Relaxed structures from a DFT study of interstitial Na at the I2 stacking fault on (0001) in CdS (P63mc)

They can include metastable forms and reference structures, such as a clean host or a free molecule. Learned potentials proposed many of the starting structures, and made any amorphous part.

A guest at one site (Cd96NaS96, charge +1), relaxed in r2SCAN:
193
Lattice="12.4917 -7.2121 0 0 14.4242 0 -2.082 -1.202 27.0713" pbc="T T T"
Cd 6.245 -3.605 0.009
Cd 10.409 -3.606 0.005
Cd 4.162 -0.003 0.005
Cd 8.329 -0.003 0.005
Cd 12.489 -0.002 0.005
Cd 2.08 3.604 0.006
Cd 6.245 3.603 0.007
Cd 10.411 3.603 0.009
Cd 4.162 7.211 0.007
Cd 8.329 7.212 0.011
Cd 2.081 10.819 0.005
Cd 0.001 14.422 0.004
S 10.408 -3.607 2.548
S -0.001 -0.002 2.547
S 4.163 -0.002 2.549
S 8.328 -0.002 2.548
S 2.082 3.605 2.548
S 6.245 3.605 2.548
S -0.002 7.211 2.549
S 4.163 7.21 2.548
S 2.081 10.819 2.548
S 6.245 -3.606 2.55
S 10.41 3.604 2.55
S 8.328 7.212 2.552
Cd 10.411 -6.01 3.385
Cd 4.163 -2.406 3.386
Cd 8.328 -2.405 3.385
Cd 2.081 1.201 3.38
Cd 6.246 1.2 3.379
Cd 10.408 1.201 3.386
Cd -0.001 4.806 3.38
Cd 4.163 4.807 3.384
Cd 8.327 4.806 3.381
Cd 2.081 8.414 3.379
Cd 6.244 8.414 3.381
Cd 0 12.02 3.385
S 10.411 -6.01 5.933
S 4.163 -2.406 5.934
S 8.327 -2.405 5.933
S 2.079 1.204 5.927
S 6.247 1.204 5.927
S 10.408 1.202 5.934
S 0.001 4.805 5.927
S 4.163 4.807 5.931
S 8.326 4.804 5.928
S 2.084 8.414 5.927
S 6.242 8.414 5.928
S -0.001 12.02 5.933
Cd 4.163 0.003 6.745
Cd 0.002 7.21 6.745
Cd 8.325 7.21 6.745
Cd 6.247 -3.608 6.759
Cd 10.411 -3.604 6.76
Cd 0.002 -0.001 6.76
Cd 8.324 -0.001 6.76
Cd 2.082 3.606 6.76
Cd 6.244 3.606 6.759
Cd 10.408 3.608 6.759
Cd 4.163 7.21 6.759
Cd 2.08 10.815 6.759
S 6.248 -3.613 9.314
S 10.414 -3.601 9.314
S 0.007 0.001 9.314
S 4.164 0.007 9.298
S 8.32 0.002 9.314
S 2.084 3.607 9.313
S 6.243 3.607 9.313
S 10.404 3.611 9.314
S 0.005 7.208 9.298
S 4.164 7.209 9.313
S 8.322 7.209 9.298
S 2.08 10.811 9.314
Cd 10.403 -6.014 10.104
Cd 4.163 -2.397 10.104
Cd 8.327 -2.404 10.129
Cd 2.089 1.205 10.133
Cd 6.238 1.205 10.134
Cd 10.416 1.198 10.104
Cd 0.006 4.813 10.134
Cd 4.163 4.808 10.137
Cd 8.321 4.813 10.133
Cd 2.08 8.405 10.133
Cd 6.247 8.406 10.133
Cd 0 12.02 10.129
S 10.382 -6.026 12.662
S 4.164 -2.372 12.661
S 8.328 -2.404 12.69
S 2.094 1.212 12.696
S 6.233 1.214 12.697
S 10.438 1.185 12.661
S 0.016 4.814 12.697
S 4.163 4.808 12.7
S 8.312 4.813 12.696
S 2.085 8.397 12.695
S 6.242 8.397 12.696
S 0 12.02 12.69
Cd -0.025 2.39 13.431
Cd 8.354 2.389 13.431
Cd 4.164 9.645 13.431
Cd 8.32 -4.807 13.507
Cd 2.077 -1.197 13.507
Cd 6.251 -1.195 13.508
Cd 10.413 -1.21 13.508
Cd 4.163 2.418 13.548
Cd 2.095 6.004 13.55
Cd 6.233 6.003 13.549
Cd 10.407 6.003 13.507
Cd 0.008 9.617 13.507
S -0.142 2.322 15.998
S 8.47 2.321 15.998
S 4.165 9.78 15.999
S 8.286 -4.831 16.065
S 2.08 -1.155 16.065
S 6.247 -1.154 16.066
S 10.451 -1.229 16.066
S 4.164 2.479 16.131
S 2.148 5.973 16.133
S 6.181 5.971 16.132
S 10.37 5.983 16.065
S 0.043 9.594 16.066
Cd 1.86 3.478 16.812
Cd 6.468 3.476 16.811
Cd 4.165 7.468 16.812
Cd 10.341 -3.616 16.919
Cd 6.274 -3.542 16.918
Cd -0.042 -0.055 16.917
Cd 8.371 -0.056 16.917
Cd 4.163 0.038 16.913
Cd 10.478 3.596 16.918
Cd 0.033 7.194 16.912
Cd 8.295 7.192 16.912
Cd 2.056 10.881 16.918
Na 4.165 4.807 18.05
S 2.094 3.612 19.419
S 6.235 3.612 19.418
S 4.165 7.198 19.419
S 6.249 -3.617 19.458
S 10.417 -3.6 19.458
S 0.01 0.001 19.458
S 4.165 -0.024 19.459
S 8.318 0.001 19.457
S 10.403 3.613 19.458
S -0.019 7.222 19.458
S 8.347 7.222 19.458
S 2.079 10.807 19.458
Cd 8.338 -4.801 20.312
Cd 2.08 -1.217 20.313
Cd 6.249 -1.217 20.313
Cd 10.397 -1.198 20.313
Cd 4.164 2.339 20.346
Cd -0.008 2.398 20.307
Cd 8.337 2.398 20.308
Cd 2.028 6.042 20.346
Cd 6.301 6.041 20.346
Cd 10.423 6.014 20.313
Cd -0.011 9.623 20.313
Cd 4.164 9.625 20.309
S 8.329 -4.809 22.849
S 2.082 -1.204 22.85
S 6.246 -1.205 22.849
S 10.409 -1.203 22.849
S 0.003 2.405 22.84
S 8.324 2.405 22.84
S 10.41 6.009 22.85
S -0.001 9.615 22.85
S 4.164 9.611 22.841
S 4.165 2.403 22.861
S 2.082 6.008 22.862
S 6.246 6.008 22.862
Cd 6.247 -3.609 23.695
Cd 10.41 -3.607 23.695
Cd 0.001 -0.001 23.695
Cd 4.164 -0.011 23.702
Cd 8.327 -0.001 23.694
Cd 2.076 3.6 23.704
Cd 6.252 3.601 23.707
Cd 10.409 3.605 23.694
Cd -0.009 7.215 23.702
Cd 4.164 7.217 23.706
Cd 8.336 7.216 23.702
Cd 2.081 10.816 23.695
S 6.245 -3.609 26.233
S 10.41 -3.607 26.233
S 0 -0.001 26.233
S 4.164 -0.002 26.239
S 8.327 0 26.233
S 2.082 3.605 26.238
S 6.246 3.605 26.24
S 10.408 3.604 26.233
S -0.001 7.211 26.239
S 4.164 7.211 26.24
S 8.328 7.211 26.238
S 2.082 10.816 26.233

A guest at one site (Cd96NaS96, charge +1), relaxed in r2SCAN:
193
Lattice="12.4917 -7.2121 0 0 14.4242 0 -2.082 -1.202 27.0713" pbc="T T T"
Cd 10.34 -3.596 0.001
Cd 12.448 0.055 0.001
Cd 10.48 3.617 0.001
Cd 8.372 7.267 0.001
Cd 2.056 10.752 0.001
Cd 6.272 10.752 0.001
Na 4.164 2.404 1.135
S 6.249 -3.597 2.541
S 10.416 -3.613 2.541
S -0.02 -0.011 2.54
S 4.164 0.012 2.501
S 8.348 -0.011 2.54
S 2.093 3.6 2.501
S 6.235 3.6 2.501
S 10.403 3.599 2.541
S 0.009 7.21 2.541
S 4.164 7.235 2.54
S 8.318 7.21 2.541
S 2.079 10.827 2.541
Cd 10.397 -6.015 3.396
Cd 4.164 -2.414 3.391
Cd 8.338 -2.413 3.396
Cd 2.027 1.17 3.427
Cd 6.301 1.17 3.427
Cd 10.422 1.198 3.396
Cd -0.009 4.813 3.391
Cd 8.337 4.813 3.391
Cd 4.164 4.872 3.427
Cd 2.079 8.427 3.396
Cd 6.248 8.427 3.396
Cd -0.01 12.012 3.396
S 10.409 -6.011 5.933
S 4.164 -2.4 5.923
S 8.328 -2.404 5.933
S 2.082 1.202 5.943
S 6.245 1.202 5.943
S 10.41 1.201 5.933
S 0.004 4.806 5.923
S 4.164 4.808 5.943
S 8.324 4.806 5.923
S 2.082 8.414 5.933
S 6.245 8.415 5.933
S -0.001 12.02 5.933
Cd 6.246 -3.605 6.778
Cd 10.41 -3.607 6.776
Cd -0.008 -0.005 6.785
Cd 4.163 -0.006 6.788
Cd 8.336 -0.005 6.785
Cd 2.076 3.609 6.788
Cd 6.251 3.609 6.787
Cd 10.409 3.605 6.778
Cd 0.001 7.212 6.778
Cd 4.164 7.221 6.785
Cd 8.327 7.212 6.778
Cd 2.081 10.819 6.776
S 6.244 -3.606 9.317
S 10.41 -3.605 9.315
S 0 0 9.322
S 4.163 0 9.323
S 8.328 0 9.322
S 2.082 3.605 9.323
S 6.247 3.606 9.322
S 10.409 3.606 9.317
S 0 7.21 9.317
S 4.164 7.212 9.322
S 8.327 7.211 9.317
S 2.083 10.818 9.315
Cd 10.408 -6.009 10.156
Cd 4.163 -2.406 10.16
Cd 8.327 -2.406 10.156
Cd 2.081 1.201 10.164
Cd 6.246 1.202 10.161
Cd 10.411 1.202 10.159
Cd -0.002 4.808 10.16
Cd 4.164 4.808 10.161
Cd 8.33 4.809 10.16
Cd 2.08 8.414 10.156
Cd 6.247 8.415 10.158
Cd 0.001 12.018 10.156
S 10.41 -6.008 12.701
S 4.161 -2.405 12.703
S 8.326 -2.404 12.701
S 2.082 1.202 12.707
S 6.245 1.204 12.704
S 10.41 1.202 12.703
S -0.002 4.806 12.703
S 4.165 4.806 12.704
S 8.33 4.809 12.703
S 2.081 8.412 12.701
S 6.246 8.414 12.703
S 0.002 12.019 12.7
Cd 8.328 -4.807 13.538
Cd 2.081 -1.202 13.543
Cd 6.243 -1.201 13.534
Cd 10.408 -1.203 13.537
Cd -0.001 2.403 13.543
Cd 4.163 2.403 13.544
Cd 8.328 2.405 13.538
Cd 2.081 6.007 13.534
Cd 6.247 6.01 13.538
Cd 10.414 6.012 13.533
Cd 0.001 9.615 13.538
Cd 4.162 9.614 13.537
S 8.329 -4.806 16.087
S 2.081 -1.201 16.092
S 6.239 -1.199 16.083
S 10.408 -1.205 16.087
S 0.001 2.403 16.092
S 4.162 2.403 16.093
S 8.326 2.406 16.088
S 2.081 6.002 16.083
S 6.247 6.007 16.088
S 10.417 6.014 16.082
S 0.002 9.616 16.087
S 4.161 9.615 16.087
Cd 6.244 -3.603 16.908
Cd 10.412 -3.608 16.923
Cd 0.002 0.001 16.929
Cd 4.161 0.001 16.929
Cd 8.323 -0.001 16.908
Cd 2.081 3.603 16.929
Cd 6.243 3.604 16.923
Cd 10.411 3.61 16.908
Cd 0.002 7.209 16.908
Cd 4.16 7.209 16.908
Cd 8.332 7.211 16.908
Cd 2.082 10.821 16.923
S 6.243 -3.596 19.461
S 10.415 -3.61 19.478
S 0.005 0.003 19.484
S 4.158 0.003 19.484
S 8.317 -0.003 19.461
S 2.081 3.599 19.484
S 6.239 3.602 19.478
S 10.412 3.617 19.461
S 0.008 7.204 19.461
S 4.156 7.204 19.461
S 8.338 7.209 19.461
S 2.082 10.825 19.478
Cd 8.319 -4.809 20.267
Cd 2.082 -1.199 20.315
Cd 6.239 -1.199 20.304
Cd 10.406 -1.194 20.267
Cd 0.003 2.402 20.315
Cd 4.161 2.402 20.315
Cd 8.336 2.403 20.267
Cd 2.082 6.002 20.304
Cd 6.249 6.018 20.267
Cd 10.416 6.014 20.304
Cd -0.006 9.609 20.267
Cd 4.169 9.609 20.267
S 8.305 -4.811 22.823
S 10.401 -1.182 22.823
S 8.35 2.401 22.823
S 6.255 6.031 22.823
S -0.013 9.598 22.823
S 4.177 9.598 22.824
S 2.082 -1.203 22.882
S 6.23 -1.193 22.866
S -0.001 2.405 22.883
S 4.165 2.405 22.882
S 2.082 5.991 22.865
S 10.426 6.019 22.865
Cd 10.38 -3.589 23.589
Cd 6.275 3.623 23.588
Cd 2.082 10.784 23.589
Cd 6.237 -3.604 23.664
Cd 0.005 0.003 23.714
Cd 4.159 0.003 23.714
Cd 8.322 0.006 23.664
Cd 2.082 3.6 23.715
Cd 10.418 3.608 23.664
Cd -0.003 7.204 23.664
Cd 4.166 7.203 23.664
Cd 8.334 7.218 23.664
S 6.201 -3.585 26.221
S 10.265 -3.523 26.156
S 8.287 0.028 26.221
S 10.455 3.627 26.221
S 6.39 3.69 26.156
S -0.004 7.162 26.221
S 4.168 7.162 26.221
S 8.369 7.241 26.221
S 2.082 10.651 26.156
S 0.065 0.038 26.296
S 4.098 0.038 26.296
S 2.082 3.531 26.296
Cd 2.082 -1.459 26.963
Cd -0.223 2.533 26.963
Cd 4.387 2.533 26.964
Cd -2.051 -1.184 27.065
Cd 6.215 -1.184 27.065
Cd 2.082 5.974 27.065

A guest at one site (Cd96NaS96, charge +1), relaxed in r2SCAN:
193
Lattice="12.4917 -7.2121 0 0 14.4242 0 -2.082 -1.202 27.0713" pbc="T T T"
Cd 10.391 -3.598 0.013
Cd 4.158 -0.061 0.043
Cd 8.331 -0.002 0.007
Cd 12.476 0.012 0.013
Cd 2.021 3.641 0.044
Cd 6.295 3.641 0.044
Cd 10.417 3.614 0.013
Cd 4.158 7.225 0.008
Cd 8.332 7.224 0.013
Cd 12.477 7.21 0.007
Cd 2.074 10.808 0.013
Cd 6.243 10.808 0.013
S 6.24 -3.604 2.549
S 10.404 -3.602 2.549
S -0.002 0.005 2.54
S 8.319 0.005 2.54
S 10.405 3.61 2.549
S -0.006 7.215 2.549
S 4.158 7.211 2.54
S 8.323 7.215 2.549
S 2.077 10.82 2.549
S 4.159 0.003 2.559
S 2.077 3.609 2.56
S 6.241 3.609 2.56
Cd 10.405 -6.006 3.394
Cd 4.158 -2.41 3.401
Cd 8.321 -2.401 3.394
Cd 2.071 1.202 3.404
Cd 6.246 1.202 3.405
Cd 10.403 1.206 3.394
Cd -0.013 4.815 3.401
Cd 4.159 4.817 3.405
Cd 8.331 4.816 3.402
Cd 2.076 8.416 3.394
Cd 6.241 8.416 3.394
Cd -0.004 12.023 3.394
S 10.406 -6.007 5.933
S 4.158 -2.401 5.938
S 8.322 -2.399 5.933
S 2.076 1.205 5.938
S 6.24 1.206 5.939
S 10.403 1.205 5.932
S -0.006 4.811 5.938
S 4.158 4.811 5.939
S 8.323 4.811 5.938
S 2.077 8.416 5.933
S 6.239 8.416 5.932
S -0.004 12.025 5.933
Cd 6.241 -3.604 6.774
Cd 10.402 -3.603 6.776
Cd -0.006 0.003 6.779
Cd 4.158 0.002 6.78
Cd 8.323 0.003 6.778
Cd 2.075 3.609 6.78
Cd 6.242 3.61 6.78
Cd 10.407 3.609 6.774
Cd -0.006 7.216 6.774
Cd 4.159 7.216 6.778
Cd 8.323 7.218 6.774
Cd 2.075 10.82 6.776
S 6.239 -3.603 9.318
S 10.402 -3.602 9.319
S -0.004 0.004 9.321
S 4.157 0.004 9.322
S 8.321 0.005 9.32
S 2.077 3.607 9.322
S 6.242 3.61 9.322
S 10.408 3.609 9.318
S -0.006 7.214 9.318
S 4.16 7.213 9.32
S 8.324 7.218 9.318
S 2.076 10.819 9.319
Cd 8.319 -2.4 10.149
Cd 8.327 4.814 10.148
Cd 2.076 8.414 10.149
Cd 10.406 -6.006 10.152
Cd 4.157 -2.401 10.151
Cd 2.077 1.205 10.159
Cd 6.239 1.206 10.153
Cd 10.405 1.206 10.151
Cd -0.006 4.81 10.151
Cd 4.158 4.809 10.153
Cd 6.241 8.418 10.151
Cd -0.003 12.024 10.152
S 10.409 -6.005 12.701
S 4.156 -2.398 12.701
S 8.316 -2.397 12.698
S 2.077 1.205 12.708
S 6.237 1.206 12.702
S 10.405 1.205 12.7
S -0.004 4.807 12.701
S 4.158 4.807 12.702
S 8.33 4.815 12.697
S 2.077 8.409 12.698
S 6.241 8.417 12.7
S -0.002 12.026 12.701
Cd 8.325 -4.802 13.52
Cd 2.077 -1.198 13.54
Cd 6.235 -1.196 13.535
Cd 10.403 -1.202 13.52
Cd -0.004 2.407 13.54
Cd 4.157 2.406 13.541
Cd 8.32 2.41 13.52
Cd 2.076 6.007 13.535
Cd 6.242 6.01 13.52
Cd 10.41 6.017 13.535
Cd -0.001 9.62 13.52
Cd 4.155 9.62 13.52
S 8.332 -4.802 16.074
S 2.077 -1.193 16.097
S 6.234 -1.196 16.091
S 10.406 -1.209 16.074
S 0 2.404 16.097
S 4.153 2.404 16.098
S 8.313 2.41 16.074
S 2.076 6.006 16.091
S 6.238 6.003 16.074
S 10.411 6.017 16.091
S 0.002 9.626 16.074
S 4.151 9.626 16.074
Cd 6.243 -3.611 16.885
Cd 10.411 -3.607 16.921
Cd -0.002 0.005 16.932
Cd 4.155 0.005 16.932
Cd 8.33 0.004 16.884
Cd 2.076 3.605 16.932
Cd 6.234 3.605 16.921
Cd 10.402 3.601 16.885
Cd -0.011 7.221 16.885
Cd 4.164 7.221 16.884
Cd 8.314 7.216 16.885
Cd 2.077 10.828 16.921
S 6.249 -3.624 19.441
S 8.344 0.006 19.44
S 10.395 3.589 19.441
S -0.019 7.233 19.441
S 4.172 7.233 19.44
S 8.3 7.218 19.441
S 10.42 -3.612 19.482
S -0.007 0.003 19.499
S 4.159 0.002 19.499
S 2.076 3.61 19.499
S 6.224 3.6 19.482
S 2.076 10.84 19.482
Cd 6.27 -1.216 20.206
Cd 2.076 6.047 20.205
Cd 10.375 5.996 20.206
Cd 8.328 -4.811 20.28
Cd 2.076 -1.194 20.331
Cd 10.412 -1.201 20.28
Cd -0.001 2.404 20.332
Cd 4.154 2.404 20.331
Cd 8.316 2.401 20.281
Cd 6.232 6.011 20.281
Cd -0.008 9.628 20.28
Cd 4.161 9.627 20.28
S 8.363 -4.833 22.837
S 6.385 -1.282 22.773
S 10.449 -1.22 22.838
S 8.281 2.379 22.838
S 10.26 5.93 22.773
S 6.195 5.992 22.838
S 2.076 6.18 22.773
S -0.01 9.669 22.838
S 4.162 9.669 22.838
S 2.076 -1.124 22.912
S 0.059 2.369 22.912
S 4.093 2.369 22.912
Cd -0.228 -0.126 23.58
Cd 4.381 -0.126 23.58
Cd 2.076 3.866 23.58
Cd 6.284 -3.658 23.689
Cd 10.435 -3.621 23.682
Cd 8.392 -0.008 23.689
Cd 6.209 3.591 23.682
Cd 10.36 3.554 23.689
Cd 8.252 7.205 23.689
Cd -0.032 7.281 23.689
Cd 4.184 7.281 23.689
Cd 2.076 10.857 23.682
Na 2.077 1.205 24.823
S 6.231 -3.601 26.229
S 10.384 -3.592 26.228
S 0.005 0.01 26.189
S 4.148 0.009 26.189
S 8.316 0.01 26.229
S 2.076 3.597 26.189
S 6.26 3.62 26.228
S 10.414 3.611 26.229
S -0.009 7.206 26.229
S 4.161 7.206 26.229
S 8.328 7.223 26.229
S 2.076 10.798 26.228

A guest at one site (Cd96NaS96, charge +1), relaxed in r2SCAN:
193
Lattice="12.4917 -7.2121 0 0 14.4242 0 -2.082 -1.202 27.0713" pbc="T T T"
Cd 0 -0.001 0.003
S 6.247 -3.607 2.538
S 10.409 -3.606 2.545
S 4.164 0 2.545
S 8.328 0 2.538
S 2.082 3.606 2.545
S 6.245 3.605 2.537
S 10.41 3.605 2.546
S 0 7.213 2.538
S 4.164 7.211 2.538
S 8.327 7.212 2.546
S 2.082 10.817 2.545
S 0 -0.001 2.558
Cd 10.405 -6.008 3.365
Cd 4.167 -2.406 3.356
Cd 8.325 -2.403 3.358
Cd 2.086 1.204 3.365
Cd 6.248 1.203 3.358
Cd 10.409 1.198 3.358
Cd 0 4.811 3.356
Cd 4.166 4.809 3.358
Cd 8.324 4.806 3.356
Cd 2.082 8.411 3.358
Cd 6.243 8.415 3.358
Cd 0 12.015 3.365
S 10.4 -6.005 5.928
S 4.169 -2.408 5.913
S 8.322 -2.401 5.913
S 2.091 1.207 5.928
S 6.252 1.205 5.913
S 10.409 1.194 5.914
S 0 4.813 5.913
S 4.17 4.811 5.913
S 8.322 4.804 5.913
S 2.082 8.407 5.913
S 6.239 8.417 5.914
S 0 12.009 5.928
Cd 6.249 -3.608 6.74
Cd 10.407 -3.591 6.72
Cd 0 -0.001 6.677
Cd 4.179 -0.006 6.72
Cd 8.328 -0.001 6.738
Cd 2.084 3.621 6.72
Cd 6.243 3.604 6.74
Cd 10.397 3.595 6.72
Cd 0 7.215 6.74
Cd 4.163 7.211 6.738
Cd 8.312 7.205 6.72
Cd 2.094 10.808 6.72
S 6.252 -3.611 9.297
S 10.407 -3.569 9.284
S -0.001 -0.001 9.271
S 4.198 -0.018 9.284
S 8.327 -0.001 9.294
S 2.084 3.644 9.284
S 6.239 3.601 9.297
S 10.377 3.584 9.284
S 0 7.219 9.297
S 4.163 7.211 9.294
S 8.293 7.194 9.284
S 2.113 10.796 9.284
Cd 10.309 -5.953 10.043
Cd 2.182 1.259 10.043
Cd -0.001 11.903 10.043
Cd 4.177 -2.413 10.13
Cd 8.313 -2.392 10.134
Cd 6.264 1.207 10.134
Cd 10.405 1.182 10.134
Cd 0 4.824 10.13
Cd 4.178 4.82 10.134
Cd 8.313 4.799 10.129
Cd 2.086 8.395 10.134
Cd 6.227 8.419 10.134
Na 0 -0.001 11.841
S 10.39 -6 12.696
S 4.202 -2.427 12.68
S 8.338 -2.404 12.684
S 2.101 1.213 12.696
S 6.241 1.191 12.684
S 10.403 1.21 12.684
S 4.153 4.809 12.684
S 8.289 4.785 12.68
S 0 4.851 12.68
S 2.088 8.422 12.684
S 6.25 8.403 12.684
S 0 11.997 12.696
Cd 6.267 -1.203 13.545
Cd 10.398 -1.184 13.545
Cd 8.317 2.384 13.545
Cd 2.093 6.028 13.545
Cd 6.224 6.01 13.545
Cd 4.174 9.596 13.545
Cd 8.283 -4.783 13.557
Cd 2.187 -1.264 13.621
Cd 4.208 2.429 13.557
Cd 0 2.525 13.621
Cd 10.304 5.948 13.62
Cd 0 9.564 13.557
S 8.329 -4.81 16.088
S 2.088 -1.207 16.124
S 6.249 -1.205 16.083
S 10.41 -1.199 16.083
S 0 2.411 16.125
S 4.162 2.402 16.089
S 8.324 2.402 16.083
S 2.081 6.013 16.083
S 6.242 6.007 16.083
S 10.403 6.005 16.124
S 0 9.617 16.088
S 4.167 9.614 16.083
Cd 6.245 -3.606 16.939
Cd -0.001 -0.001 16.949
Cd 8.328 -0.001 16.938
Cd 6.247 3.606 16.939
Cd 0 7.21 16.939
Cd 4.164 7.211 16.938
Cd 10.395 -3.592 16.951
Cd 4.184 0.004 16.951
Cd 2.096 3.62 16.951
Cd 10.404 3.585 16.951
Cd 8.307 7.216 16.951
Cd 2.087 10.797 16.951
S 6.245 -3.607 19.475
S 10.407 -3.605 19.484
S -0.001 -0.001 19.483
S 4.166 0.001 19.484
S 8.328 0 19.475
S 2.084 3.607 19.484
S 6.246 3.606 19.475
S 10.409 3.603 19.484
S 0 7.211 19.475
S 4.164 7.211 19.475
S 8.325 7.213 19.484
S 2.082 10.815 19.484
Cd 8.325 -4.807 20.323
Cd 2.083 -1.204 20.319
Cd 6.249 -1.204 20.319
Cd 10.409 -1.199 20.319
Cd 0 2.405 20.319
Cd 4.167 2.405 20.322
Cd 8.325 2.402 20.32
Cd 2.082 6.013 20.319
Cd 6.243 6.008 20.32
Cd 10.408 6.008 20.32
Cd -0.001 9.612 20.323
Cd 4.167 9.613 20.319
S 8.328 -4.81 22.863
S 2.081 -1.202 22.86
S 6.246 -1.203 22.859
S 10.41 -1.202 22.86
S -0.001 2.402 22.86
S 4.165 2.404 22.862
S 8.328 2.404 22.86
S 2.082 6.01 22.859
S 6.246 6.009 22.86
S 10.409 6.009 22.861
S -0.001 9.616 22.863
S 4.164 9.616 22.86
Cd 6.246 -3.607 23.692
Cd 10.41 -3.607 23.692
Cd -0.001 -0.001 23.695
Cd 4.164 -0.001 23.69
Cd 8.328 0 23.691
Cd 2.081 3.606 23.69
Cd 6.247 3.606 23.694
Cd 10.409 3.606 23.696
Cd 0 7.212 23.692
Cd 4.164 7.211 23.691
Cd 8.328 7.21 23.696
Cd 2.082 10.818 23.692
S 6.247 -3.607 26.238
S 10.41 -3.608 26.238
S -0.002 -0.002 26.242
S 4.163 -0.002 26.236
S 8.328 0.001 26.237
S 2.08 3.605 26.236
S 6.247 3.606 26.24
S 10.409 3.608 26.242
S 0 7.213 26.237
S 4.165 7.211 26.237
S 8.33 7.21 26.242
S 2.081 10.818 26.238
Cd 8.328 -4.809 27.064
Cd 2.082 -1.202 27.064
Cd 6.246 -1.202 27.059
Cd 10.409 -1.203 27.059
Cd 0 2.403 27.064
Cd 4.163 2.403 27.058
Cd 8.328 2.403 27.065
Cd 2.082 6.009 27.059
Cd 6.246 6.01 27.065
Cd -0.001 9.616 27.064
Cd 4.164 9.615 27.059
